Relaxed structures: Pbam PbZrO3(001) on I-4 ZnAl2Te4(100)

1 cell of PbZrO3(001) on 1 of ZnAl2Te4(100), with [100] along [010]; the film is strained by +2.1% and +0.3% in the plane and −0.5% along its normal. The learned potential PET-MAD placed the film on the substrate, for up to three pairs of terminations. DFT then relaxed up to 6 Å on each side of the interface, with the rest of the substrate held and the rest of the film rigid, and the same atoms of each slab alone.

The interface (12 Al, 72 O, 24 Pb, 24 Te, 6 Zn and 24 Zr atoms), relaxed in r2SCAN+rVV10:
162
Lattice="6.006 0 0 0 11.8358 0 0 0 57.6" pbc="T T F"
Te 4.556 7.337 7.047
Te 1.445 10.41 7.131
Al 5.968 8.815 8.552
Zn 3.402 6.426 9.075
Al 2.594 11.357 9.144
Te 1.428 1.603 10.152
Te 4.589 4.353 10.183
Te 1.482 7.556 10.383
Te 4.514 10.209 10.374
Zn 6.002 0.029 11.792
Al 3.015 2.972 11.784
Al 0.005 5.905 11.778
Te 4.437 7.488 13.192
Te 1.59 10.266 13.212
Te 1.413 4.348 13.348
Te 4.572 1.57 13.369
Al 3.003 0 14.782
Zn 3.003 5.918 14.782
Al 0 8.877 14.782
Te 1.434 1.57 16.195
Te 4.593 4.348 16.215
Te 1.569 7.488 16.372
Te 4.416 10.266 16.351
Zn 0 0 17.785
Al 3.003 2.959 17.785
Al 0 5.918 17.785
Te 4.437 7.488 19.198
Te 1.59 10.266 19.218
Te 4.572 1.57 19.375
Te 1.413 4.348 19.354
Zn 2.988 5.97 20.772
Al 5.996 8.891 20.788
Al 3.004 11.812 20.796
Te 1.537 1.622 22.189
Te 4.471 4.307 22.172
Te 1.576 7.543 22.421
Te 4.418 10.25 22.394
Al 0.442 5.402 23.346
Zn 5.634 0.482 23.491
Al 3.051 2.918 23.996
Te 1.5 4.463 25.422
Te 4.433 1.381 25.508
O 1.262 10.359 27.766
O 4.282 10.405 27.901
O 4.191 4.331 28.019
O 4.465 7.34 28.072
O 1.401 1.593 28.155
Zr 5.809 2.948 28.207
O 1.222 4.546 28.236
Zr 2.915 6.027 28.216
Zr 5.745 9.065 28.203
Zr 2.698 11.681 28.193
O 1.337 7.421 28.346
O 4.295 1.463 28.526
Pb 2.84 2.956 29.686
Pb 5.987 6.01 29.716
O 5.788 3.139 30.148
O 2.898 5.827 30.143
O 5.876 9.178 30.146
O 2.768 11.515 30.146
Pb 5.444 0.182 30.297
Pb 2.471 8.8 30.403
O 1.222 7.394 31.842
O 4.226 1.482 31.854
O 1.136 1.41 32.102
O 4.128 7.526 32.128
Zr 2.661 0.088 32.216
Zr 5.777 3.006 32.212
Zr 2.788 5.905 32.223
Zr 5.661 8.839 32.229
O 1.492 10.188 32.391
O 4.466 10.518 32.393
O 4.153 4.398 32.514
O 1.152 4.516 32.476
O 3.05 0.342 34.246
O 5.448 2.647 34.245
Pb 3.046 3.047 34.245
Pb 0.047 5.858 34.246
O 2.446 6.258 34.247
O 0.047 8.563 34.246
Pb 2.449 8.967 34.247
Pb 5.452 11.775 34.244
O 4.078 4.335 36.039
O 1.074 4.57 36.04
O 1.418 10.252 36.037
O 4.42 10.487 36.035
Zr 2.675 0.028 36.286
Zr 5.824 2.958 36.286
Zr 2.822 5.947 36.285
Zr 5.677 8.878 36.286
O 1.241 1.489 36.452
O 4.25 7.412 36.455
O 4.245 1.496 36.647
O 1.247 7.411 36.648
Pb 5.408 0.041 38.322
Pb 3.091 2.953 38.319
O 5.578 3.326 38.32
O 2.577 5.579 38.32
Pb 0.088 5.954 38.319
Pb 2.406 8.864 38.32
O 5.923 9.248 38.32
O 2.918 11.492 38.32
O 4.245 1.496 39.994
O 1.245 7.409 39.992
O 1.24 1.488 40.185
O 4.247 7.414 40.187
Zr 2.673 0.028 40.353
Zr 5.824 2.96 40.354
Zr 2.821 5.946 40.354
Zr 5.678 8.877 40.354
O 4.082 4.339 40.601
O 1.078 4.567 40.602
O 1.416 10.253 40.603
O 4.42 10.487 40.604
O 3.05 0.342 42.394
O 5.448 2.647 42.393
Pb 3.046 3.047 42.393
Pb 0.047 5.858 42.394
O 2.446 6.258 42.395
O 0.047 8.563 42.394
Pb 2.449 8.967 42.395
Pb 5.452 11.775 42.392
O 4.078 4.335 44.187
O 1.074 4.57 44.188
O 1.418 10.252 44.185
O 4.42 10.487 44.183
Zr 2.675 0.028 44.434
Zr 5.824 2.958 44.434
Zr 2.822 5.947 44.433
Zr 5.677 8.878 44.434
O 1.241 1.489 44.6
O 4.25 7.412 44.603
O 4.245 1.496 44.795
O 1.247 7.411 44.796
Pb 3.109 2.954 46.449
Pb 0.105 5.962 46.448
Pb 5.384 0.045 46.461
O 5.593 3.325 46.472
O 2.593 5.577 46.472
Pb 2.384 8.866 46.461
O 5.913 9.251 46.472
O 2.906 11.487 46.472
O 4.233 1.501 48.012
O 1.234 7.4 48.011
Zr 2.692 0.015 48.524
O 1.23 1.476 48.458
Zr 5.799 2.973 48.525
Zr 2.799 5.934 48.525
O 4.244 7.418 48.455
Zr 5.697 8.891 48.525
O 3.964 4.247 48.794
O 0.962 4.654 48.798
O 1.555 10.14 48.788
O 4.556 10.595 48.788
O 3.173 0.537 50.473
O 5.317 2.438 50.471
O 2.316 6.47 50.472
O 0.168 8.368 50.474
Pb 5.365 0.124 50.578
Pb 3.127 2.857 50.566
Pb 0.128 6.046 50.567
Pb 2.357 8.783 50.587

The strained slab of Pbam PbZrO3(001) alone (72 O, 24 Pb and 24 Zr atoms), relaxed in r2SCAN+rVV10:
120
Lattice="6.006 0 0 0 11.8358 0 0 0 35.84" pbc="T T F"
O 1.293 10.345 6.551
O 4.296 10.396 6.554
O 1.431 1.566 6.806
O 4.277 4.392 6.783
O 1.276 4.511 6.784
O 4.433 7.339 6.805
Zr 5.85 2.888 6.908
Zr 2.848 6.02 6.907
Zr 5.751 9.064 6.896
Zr 2.747 11.676 6.895
O 4.303 1.494 6.993
O 1.299 7.409 6.987
Pb 2.868 2.962 8.252
Pb 5.874 5.946 8.253
O 5.855 3.075 8.831
O 2.849 5.831 8.831
O 5.866 9.178 8.846
O 2.863 11.561 8.846
Pb 5.462 0.119 9.091
Pb 2.463 8.792 9.102
O 4.238 1.497 10.576
O 1.234 7.407 10.578
O 1.117 1.375 10.82
O 4.118 7.532 10.819
Zr 2.67 0.105 10.919
Zr 5.776 3.01 10.909
Zr 2.773 5.896 10.909
Zr 5.673 8.802 10.919
O 1.528 10.191 11.057
O 4.529 10.549 11.059
O 4.171 4.407 11.199
O 1.169 4.498 11.2
O 3.062 0.343 12.944
O 5.46 2.647 12.944
Pb 3.059 3.048 12.943
Pb 0.06 5.859 12.944
O 2.458 6.259 12.945
O 0.059 8.563 12.944
Pb 2.462 8.968 12.945
Pb 5.465 11.776 12.942
O 4.091 4.336 14.737
O 1.087 4.571 14.738
O 1.431 10.253 14.735
O 4.432 10.488 14.733
Zr 2.688 0.029 14.984
Zr 5.836 2.959 14.984
Zr 2.834 5.948 14.983
Zr 5.69 8.878 14.984
O 1.254 1.49 15.15
O 4.263 7.413 15.153
O 4.258 1.497 15.345
O 1.26 7.412 15.346
Pb 5.421 0.042 17.02
Pb 3.104 2.954 17.017
O 5.591 3.327 17.018
O 2.59 5.579 17.018
Pb 0.101 5.954 17.017
Pb 2.419 8.864 17.018
O 5.936 9.249 17.018
O 2.931 11.493 17.018
O 4.258 1.497 18.692
O 1.258 7.41 18.69
O 1.252 1.488 18.883
O 4.26 7.415 18.885
Zr 2.686 0.029 19.051
Zr 5.837 2.96 19.052
Zr 2.834 5.947 19.052
Zr 5.69 8.877 19.052
O 4.094 4.339 19.299
O 1.091 4.567 19.3
O 1.429 10.254 19.301
O 4.432 10.488 19.302
O 3.062 0.343 21.091
O 5.46 2.647 21.091
Pb 3.059 3.048 21.091
Pb 0.06 5.859 21.092
O 2.458 6.259 21.093
O 0.059 8.563 21.092
Pb 2.462 8.968 21.093
Pb 5.465 11.776 21.09
O 4.091 4.336 22.884
O 1.087 4.571 22.886
O 1.431 10.253 22.883
O 4.432 10.488 22.881
Zr 2.688 0.029 23.132
Zr 5.836 2.959 23.132
Zr 2.834 5.948 23.131
Zr 5.69 8.878 23.132
O 1.254 1.49 23.297
O 4.263 7.413 23.301
O 4.258 1.497 23.493
O 1.26 7.412 23.494
Pb 3.121 2.954 25.147
Pb 0.117 5.962 25.145
Pb 5.397 0.045 25.159
O 5.606 3.325 25.17
O 2.606 5.578 25.17
Pb 2.396 8.867 25.159
O 5.926 9.251 25.17
O 2.919 11.488 25.17
O 4.246 1.502 26.71
O 1.246 7.4 26.708
Zr 2.705 0.015 27.222
O 1.242 1.477 27.156
Zr 5.812 2.973 27.223
Zr 2.811 5.935 27.223
O 4.256 7.419 27.153
Zr 5.71 8.891 27.223
O 3.976 4.248 27.491
O 0.975 4.655 27.496
O 1.567 10.141 27.486
O 4.569 10.596 27.486
O 3.186 0.537 29.171
O 5.329 2.439 29.169
O 2.329 6.47 29.17
O 0.181 8.368 29.172
Pb 5.377 0.124 29.276
Pb 3.14 2.858 29.264
Pb 0.141 6.047 29.265
Pb 2.37 8.784 29.285

The interface (12 Al, 72 O, 24 Pb, 24 Te, 6 Zn and 24 Zr atoms), relaxed in r2SCAN+rVV10:
162
Lattice="6.006 0 0 0 11.8358 0 0 0 57.6" pbc="T T F"
Te 4.556 7.337 7.095
Te 1.445 10.41 7.178
Al 5.968 8.815 8.6
Zn 3.402 6.426 9.123
Al 2.594 11.357 9.192
Te 1.428 1.603 10.2
Te 4.589 4.353 10.23
Te 1.482 7.556 10.431
Te 4.514 10.209 10.422
Zn 6.002 0.029 11.839
Al 3.015 2.972 11.831
Al 0.005 5.905 11.826
Te 4.437 7.488 13.24
Te 1.59 10.266 13.26
Te 4.572 1.57 13.416
Te 1.413 4.348 13.396
Al 3.003 0 14.83
Zn 3.003 5.918 14.83
Al 0 8.877 14.83
Te 1.434 1.57 16.243
Te 4.593 4.348 16.263
Te 1.569 7.488 16.419
Te 4.416 10.266 16.399
Zn 0 0 17.833
Al 3.003 2.959 17.833
Al 0 5.918 17.833
Te 4.437 7.488 19.246
Te 1.59 10.266 19.266
Te 4.572 1.57 19.422
Te 1.413 4.348 19.402
Zn 2.984 5.974 20.818
Al 5.994 8.893 20.835
Al 3.002 11.814 20.843
Te 1.532 1.623 22.237
Te 4.464 4.31 22.219
Te 4.414 10.249 22.442
Te 1.573 7.545 22.469
Al 0.436 5.404 23.391
Zn 5.63 0.48 23.537
Al 3.043 2.924 24.044
Te 4.429 1.388 25.549
Te 1.492 4.468 25.471
O 4.351 10.385 27.814
O 1.322 10.347 27.939
O 4.289 4.348 28.05
O 4.458 7.342 28.116
Zr 2.948 6.003 28.245
Zr 5.791 9.026 28.247
Zr 2.8 11.637 28.248
O 1.471 1.551 28.262
Zr 5.821 2.949 28.253
O 1.326 4.483 28.289
O 1.329 7.374 28.331
O 4.384 1.448 28.588
Pb 2.752 2.913 29.754
Pb 0.048 6.012 29.77
O 5.928 3.125 30.193
O 2.91 5.847 30.179
O 5.614 9.127 30.178
O 3.035 11.445 30.196
Pb 5.567 0.179 30.254
Pb 2.842 8.73 30.493
O 1.247 7.333 31.933
O 4.474 1.352 31.999
O 1.405 1.508 32.033
O 4.138 7.562 32.111
Zr 2.747 0.03 32.257
Zr 5.795 2.974 32.256
Zr 2.922 5.853 32.273
Zr 5.89 8.85 32.259
O 1.416 10.257 32.334
O 4.357 4.434 32.496
O 1.346 4.435 32.608
O 4.355 10.35 32.609
O 3.025 0.351 34.281
O 0.019 2.595 34.281
Pb 2.509 2.98 34.283
Pb 0.193 5.892 34.28
O 2.679 6.265 34.281
O 5.684 8.518 34.281
Pb 3.196 8.893 34.28
Pb 5.514 11.803 34.281
O 1.347 4.435 35.955
O 4.352 10.348 35.953
O 4.347 4.427 36.146
O 1.349 10.353 36.148
Zr 5.78 2.967 36.314
Zr 2.925 5.899 36.315
Zr 5.929 8.885 36.315
Zr 2.779 11.816 36.315
O 4.523 1.357 36.564
O 1.521 1.59 36.565
O 1.183 7.278 36.562
O 4.186 7.506 36.563
Pb 5.556 0.071 38.356
Pb 2.553 2.878 38.353
O 0.151 3.281 38.355
O 2.549 5.585 38.355
Pb 0.148 5.986 38.354
Pb 3.154 8.797 38.355
O 5.553 9.197 38.356
O 3.154 11.502 38.355
O 4.525 1.356 40.146
O 1.521 1.591 40.144
O 1.179 7.274 40.148
O 4.181 7.509 40.149
Zr 5.782 2.967 40.395
Zr 2.925 5.897 40.395
Zr 5.929 8.886 40.394
Zr 2.778 11.817 40.395
O 4.348 4.428 40.561
O 1.351 10.351 40.564
O 1.346 4.435 40.756
O 4.355 10.35 40.757
O 3.025 0.351 42.429
O 0.019 2.595 42.429
Pb 2.509 2.98 42.431
Pb 0.193 5.892 42.428
O 2.679 6.265 42.429
O 5.684 8.518 42.429
Pb 3.196 8.893 42.428
Pb 5.514 11.803 42.429
O 1.347 4.435 44.103
O 4.352 10.348 44.101
O 4.347 4.427 44.294
O 1.349 10.353 44.296
Zr 5.78 2.967 44.462
Zr 2.925 5.899 44.463
Zr 5.929 8.885 44.463
Zr 2.779 11.816 44.463
O 4.523 1.357 44.712
O 1.521 1.59 44.713
O 1.183 7.278 44.71
O 4.186 7.506 44.711
Pb 5.537 0.086 46.49
Pb 2.531 2.865 46.488
O 0.165 3.202 46.511
O 2.534 5.655 46.51
Pb 0.168 6.009 46.495
Pb 3.175 8.78 46.495
O 5.54 9.126 46.51
O 3.171 11.577 46.511
O 4.715 1.247 48.385
O 1.712 1.697 48.382
O 1.006 7.182 48.375
O 4.011 7.596 48.372
Zr 5.805 3.027 48.585
Zr 2.901 5.837 48.585
Zr 5.903 8.946 48.586
Zr 2.801 11.755 48.586
O 4.34 4.418 48.725
O 1.337 10.364 48.728
O 1.339 4.44 48.871
O 4.341 10.338 48.871
Pb 5.376 0.25 50.529
O 3.107 0.497 50.538
O 0.106 2.449 50.538
Pb 2.372 2.697 50.528
Pb 0.337 6.164 50.533
O 2.599 6.42 50.538
O 5.599 8.364 50.539
Pb 3.337 8.618 50.537

The strained slab of Pbam PbZrO3(001) alone (72 O, 24 Pb and 24 Zr atoms), relaxed in r2SCAN+rVV10:
120
Lattice="6.006 0 0 0 11.8358 0 0 0 35.84" pbc="T T F"
O 1.354 4.432 6.605
O 4.355 10.351 6.602
O 4.356 4.436 6.704
O 1.354 10.352 6.703
Zr 5.851 3.085 6.977
Zr 2.855 5.787 6.978
Zr 5.862 9.005 6.976
Zr 2.852 11.704 6.978
O 4.426 1.46 7.149
O 1.282 7.377 7.149
O 1.424 1.491 7.152
O 4.286 7.409 7.154
Pb 5.695 0.212 8.764
Pb 2.685 2.747 8.761
Pb 0.011 6.129 8.76
Pb 3.022 8.664 8.765
O 0.026 3.286 8.897
O 2.678 5.582 8.897
O 5.681 9.206 8.897
O 3.031 11.498 8.897
O 4.494 1.388 10.643
O 1.491 1.564 10.641
O 1.215 7.307 10.644
O 4.218 7.482 10.643
Zr 5.786 2.981 10.96
Zr 2.922 5.891 10.958
Zr 5.929 8.899 10.959
Zr 2.786 11.812 10.959
O 4.352 4.433 11.175
O 1.355 10.354 11.175
O 1.349 4.438 11.304
O 4.357 10.353 11.305
O 3.027 0.354 12.977
O 0.022 2.598 12.977
Pb 2.512 2.983 12.979
Pb 0.195 5.895 12.976
O 2.682 6.268 12.977
O 5.687 8.52 12.977
Pb 3.198 8.895 12.976
Pb 5.516 11.806 12.977
O 4.355 10.351 14.649
O 1.349 4.438 14.651
O 4.35 4.43 14.842
O 1.351 10.356 14.844
Zr 5.783 2.97 15.01
Zr 2.928 5.901 15.011
Zr 5.931 8.888 15.011
Zr 2.781 11.819 15.011
O 4.526 1.359 15.26
O 1.524 1.593 15.261
O 1.185 7.28 15.258
O 4.188 7.508 15.259
Pb 2.556 2.881 17.049
Pb 5.559 0.073 17.052
O 0.153 3.284 17.05
O 2.552 5.588 17.05
Pb 0.15 5.989 17.05
Pb 3.157 8.8 17.051
O 5.556 9.2 17.052
O 3.156 11.505 17.051
O 4.528 1.358 18.842
O 1.524 1.593 18.84
O 1.182 7.277 18.843
O 4.184 7.512 18.845
Zr 5.785 2.97 19.091
Zr 2.927 5.9 19.091
Zr 5.932 8.889 19.09
Zr 2.781 11.819 19.091
O 4.351 4.431 19.257
O 1.354 10.354 19.26
O 1.349 4.438 19.452
O 4.357 10.353 19.453
O 3.027 0.354 21.125
O 0.022 2.598 21.125
Pb 2.512 2.983 21.126
Pb 0.195 5.895 21.124
O 2.682 6.268 21.125
O 5.687 8.52 21.125
Pb 3.198 8.895 21.123
Pb 5.516 11.806 21.125
O 1.349 4.438 22.799
O 4.355 10.351 22.796
O 4.35 4.43 22.99
O 1.351 10.356 22.992
Zr 5.783 2.97 23.158
Zr 2.928 5.901 23.159
Zr 5.931 8.888 23.159
Zr 2.781 11.819 23.159
O 4.526 1.359 23.408
O 1.524 1.593 23.409
O 1.185 7.28 23.406
O 4.188 7.508 23.407
Pb 5.539 0.089 25.186
Pb 2.534 2.868 25.184
O 0.168 3.205 25.206
O 2.537 5.658 25.206
Pb 0.171 6.012 25.191
Pb 3.177 8.783 25.191
O 5.543 9.128 25.206
O 3.174 11.579 25.207
O 4.717 1.25 27.081
O 1.715 1.7 27.078
O 1.008 7.185 27.071
O 4.014 7.599 27.068
Zr 5.807 3.03 27.281
Zr 2.904 5.84 27.281
Zr 5.905 8.949 27.281
Zr 2.804 11.758 27.282
O 4.343 4.421 27.421
O 1.339 10.367 27.424
O 1.342 4.443 27.567
O 4.343 10.34 27.567
Pb 5.379 0.253 29.225
O 3.11 0.5 29.234
O 0.109 2.452 29.234
Pb 2.374 2.7 29.224
Pb 0.339 6.167 29.229
O 2.601 6.423 29.234
O 5.602 8.367 29.235
Pb 3.34 8.621 29.233

The interface (12 Al, 72 O, 24 Pb, 24 Te, 6 Zn and 24 Zr atoms), relaxed in r2SCAN+rVV10:
162
Lattice="6.006 0 0 0 11.8358 0 0 0 57.6" pbc="T T F"
Te 4.556 7.337 6.878
Te 1.445 10.41 6.961
Al 5.968 8.815 8.383
Zn 3.402 6.426 8.906
Al 2.594 11.357 8.975
Te 1.428 1.603 9.983
Te 4.589 4.353 10.014
Te 1.482 7.556 10.214
Te 4.514 10.209 10.205
Zn 6.002 0.029 11.623
Al 3.015 2.972 11.614
Al 0.005 5.905 11.609
Te 4.437 7.488 13.023
Te 1.59 10.266 13.043
Te 4.572 1.57 13.2
Te 1.413 4.348 13.179
Al 3.003 0 14.613
Zn 3.003 5.918 14.613
Al 0 8.877 14.613
Te 1.434 1.57 16.026
Te 4.593 4.348 16.046
Te 1.569 7.488 16.203
Te 4.416 10.266 16.182
Zn 0 0 17.616
Al 3.003 2.959 17.616
Al 0 5.918 17.616
Te 4.437 7.488 19.029
Te 1.59 10.266 19.049
Te 4.572 1.57 19.206
Te 1.413 4.348 19.185
Zn 2.994 5.957 20.607
Al 6.001 8.882 20.622
Al 3.006 11.811 20.622
Te 1.535 1.627 22.013
Te 4.459 4.295 22.043
Te 4.42 10.252 22.225
Te 1.562 7.51 22.269
Zn 5.648 0.483 23.325
Al 0.4 5.4 23.251
Al 3.048 2.861 23.857
Te 1.522 4.424 25.271
Te 4.429 1.326 25.353
Pb 2.926 6.164 28.126
Pb 5.948 9.348 28.068
Pb 2.221 0.194 28.196
Pb 5.242 3.483 28.189
O 3.015 3.838 28.161
O 5.149 5.841 28.155
O 2.151 9.695 28.164
O 0 11.643 28.18
O 1.261 1.708 29.875
O 4.262 1.963 29.869
O 3.739 7.502 29.938
O 0.716 8.044 29.899
Zr 5.513 0.362 30.115
Zr 2.519 3.31 30.103
O 1.157 4.896 30.143
Zr 5.639 6.292 30.103
Zr 2.627 9.233 30.116
O 4.121 10.65 30.166
O 4.161 4.743 30.552
O 1.149 10.776 30.582
Pb 2.199 0.338 32.214
O 5.739 0.695 32.169
O 2.742 2.996 32.163
Pb 5.199 3.346 32.214
Pb 2.944 6.267 32.154
O 5.407 6.637 32.166
O 2.382 8.863 32.171
Pb 5.941 9.247 32.162
O 4.066 4.801 33.844
O 1.065 10.714 33.842
O 1.06 4.793 34.035
O 4.068 10.719 34.037
Zr 5.498 0.346 34.204
Zr 2.493 3.333 34.203
Zr 5.644 6.265 34.204
Zr 2.642 9.251 34.204
O 1.236 1.723 34.453
O 4.24 1.956 34.453
O 3.902 7.644 34.451
O 0.899 7.872 34.452
O 5.873 0.032 36.244
Pb 2.27 0.437 36.245
Pb 5.272 3.244 36.242
O 2.87 3.647 36.243
O 5.268 5.952 36.243
Pb 2.867 6.352 36.243
Pb 5.873 9.163 36.244
O 2.266 9.563 36.245
O 1.238 1.722 38.035
O 4.24 1.957 38.033
O 3.899 7.64 38.037
O 0.894 7.875 38.038
Zr 5.497 0.347 38.284
Zr 2.495 3.333 38.284
Zr 5.644 6.263 38.284
Zr 2.642 9.252 38.283
O 1.062 4.794 38.45
O 4.07 10.718 38.453
O 4.065 4.801 38.645
O 1.068 10.716 38.646
Pb 2.227 0.333 40.318
O 5.744 0.717 40.318
O 2.739 2.962 40.318
Pb 5.229 3.346 40.319
Pb 2.912 6.258 40.317
O 5.399 6.631 40.318
O 2.397 8.884 40.318
Pb 5.915 9.259 40.316
O 4.066 4.801 41.992
O 1.065 10.714 41.989
O 1.06 4.793 42.183
O 4.068 10.719 42.185
Zr 5.498 0.346 42.352
Zr 2.493 3.333 42.351
Zr 5.644 6.265 42.352
Zr 2.642 9.251 42.352
O 1.236 1.723 42.601
O 4.24 1.956 42.601
O 3.902 7.644 42.599
O 0.899 7.872 42.6
O 5.873 0.032 44.392
Pb 2.27 0.437 44.393
Pb 5.272 3.244 44.39
O 2.87 3.647 44.391
O 5.268 5.952 44.391
Pb 2.867 6.352 44.391
Pb 5.873 9.163 44.392
O 2.266 9.563 44.392
O 1.238 1.722 46.183
O 4.24 1.957 46.181
O 3.899 7.64 46.184
O 0.894 7.875 46.186
Zr 5.504 0.362 46.42
Zr 2.501 3.326 46.422
Zr 5.637 6.274 46.422
Zr 2.637 9.245 46.422
O 1.065 4.798 46.548
O 4.077 10.713 46.551
O 4.066 4.801 46.883
O 1.069 10.714 46.882
O 5.562 0.627 48.492
O 2.555 3.041 48.49
O 5.581 6.554 48.491
O 2.578 8.953 48.49
Pb 2.831 6.119 48.629
Pb 5.831 9.412 48.614
Pb 2.305 0.204 48.652
Pb 5.313 3.49 48.65
O 4.063 4.799 50.155
O 1.066 10.711 50.154
Zr 5.44 0.473 50.421
Zr 2.439 3.207 50.417
O 1.054 4.788 50.443
Zr 5.695 6.402 50.421
Zr 2.69 9.119 50.418
O 4.061 10.72 50.45
O 1.087 1.74 50.688
O 4.089 1.934 50.689
O 4.052 7.666 50.698
O 1.054 7.842 50.706

The strained slab of Pbam PbZrO3(001) alone (72 O, 24 Pb and 24 Zr atoms), relaxed in r2SCAN+rVV10:
120
Lattice="6.006 0 0 0 11.8358 0 0 0 35.84" pbc="T T F"
Pb 2.194 0.22 6.633
Pb 5.198 3.431 6.636
Pb 2.93 6.134 6.641
Pb 5.934 9.352 6.641
O 2.997 3.822 6.714
O 5.13 5.741 6.714
O 2.129 9.746 6.714
O 6 11.664 6.713
O 1.378 1.593 8.408
O 4.38 2.054 8.408
O 3.758 7.519 8.405
O 0.757 7.964 8.404
Zr 5.519 0.345 8.653
Zr 2.515 3.305 8.653
O 1.056 4.777 8.7
Zr 5.614 6.263 8.653
Zr 2.612 9.223 8.653
O 4.064 10.704 8.701
O 4.059 4.786 9.141
O 1.058 10.697 9.141
Pb 2.197 0.324 10.729
O 5.74 0.702 10.706
O 2.735 2.947 10.707
Pb 5.199 3.328 10.73
Pb 2.932 6.243 10.732
O 5.394 6.616 10.706
O 2.394 8.868 10.706
Pb 5.934 9.246 10.732
O 4.062 4.787 12.385
O 1.062 10.7 12.383
O 1.056 4.778 12.576
O 4.064 10.704 12.578
Zr 5.494 0.332 12.745
Zr 2.49 3.318 12.744
Zr 5.641 6.25 12.745
Zr 2.638 9.236 12.745
O 1.233 1.708 12.994
O 4.236 1.942 12.995
O 3.898 7.629 12.992
O 0.895 7.857 12.993
O 5.869 0.018 14.785
Pb 2.266 0.422 14.786
Pb 5.269 3.23 14.783
O 2.866 3.632 14.785
O 5.264 5.937 14.784
Pb 2.863 6.338 14.784
Pb 5.87 9.149 14.785
O 2.262 9.549 14.786
O 1.235 1.707 16.576
O 4.236 1.942 16.574
O 3.895 7.625 16.578
O 0.891 7.861 16.579
Zr 5.494 0.332 16.825
Zr 2.491 3.319 16.825
Zr 5.64 6.248 16.825
Zr 2.638 9.237 16.824
O 1.058 4.779 16.991
O 4.066 10.703 16.994
O 4.062 4.786 17.186
O 1.064 10.702 17.187
Pb 2.223 0.319 18.859
O 5.74 0.703 18.859
O 2.735 2.947 18.859
Pb 5.225 3.332 18.86
Pb 2.908 6.243 18.858
O 5.395 6.617 18.859
O 2.393 8.869 18.859
Pb 5.911 9.244 18.858
O 4.062 4.787 20.533
O 1.062 10.7 20.531
O 1.056 4.778 20.724
O 4.064 10.704 20.726
Zr 5.494 0.332 20.893
Zr 2.49 3.318 20.892
Zr 5.641 6.25 20.893
Zr 2.638 9.236 20.893
O 1.233 1.708 21.142
O 4.236 1.942 21.142
O 3.898 7.629 21.14
O 0.895 7.857 21.141
O 5.869 0.018 22.933
Pb 2.266 0.422 22.934
Pb 5.269 3.23 22.931
O 2.866 3.632 22.933
O 5.264 5.937 22.932
Pb 2.863 6.338 22.932
Pb 5.87 9.149 22.933
O 2.262 9.549 22.933
O 1.235 1.707 24.724
O 4.236 1.942 24.722
O 3.895 7.625 24.726
O 0.891 7.861 24.727
Zr 5.5 0.347 24.962
Zr 2.497 3.312 24.963
Zr 5.633 6.259 24.963
Zr 2.633 9.23 24.963
O 1.061 4.784 25.089
O 4.073 10.698 25.092
O 4.062 4.787 25.424
O 1.065 10.7 25.423
O 5.558 0.612 27.033
O 2.551 3.026 27.031
O 5.577 6.539 27.032
O 2.574 8.938 27.031
Pb 2.301 0.189 27.193
Pb 5.309 3.475 27.191
Pb 2.827 6.104 27.17
Pb 5.827 9.397 27.155
O 4.06 4.784 28.696
O 1.062 10.696 28.695
Zr 5.436 0.458 28.962
Zr 2.435 3.192 28.958
O 1.05 4.773 28.984
Zr 5.691 6.387 28.962
Zr 2.686 9.104 28.96
O 4.057 10.706 28.991
O 1.083 1.725 29.229
O 4.085 1.92 29.23
O 4.048 7.651 29.239
O 1.05 7.828 29.247
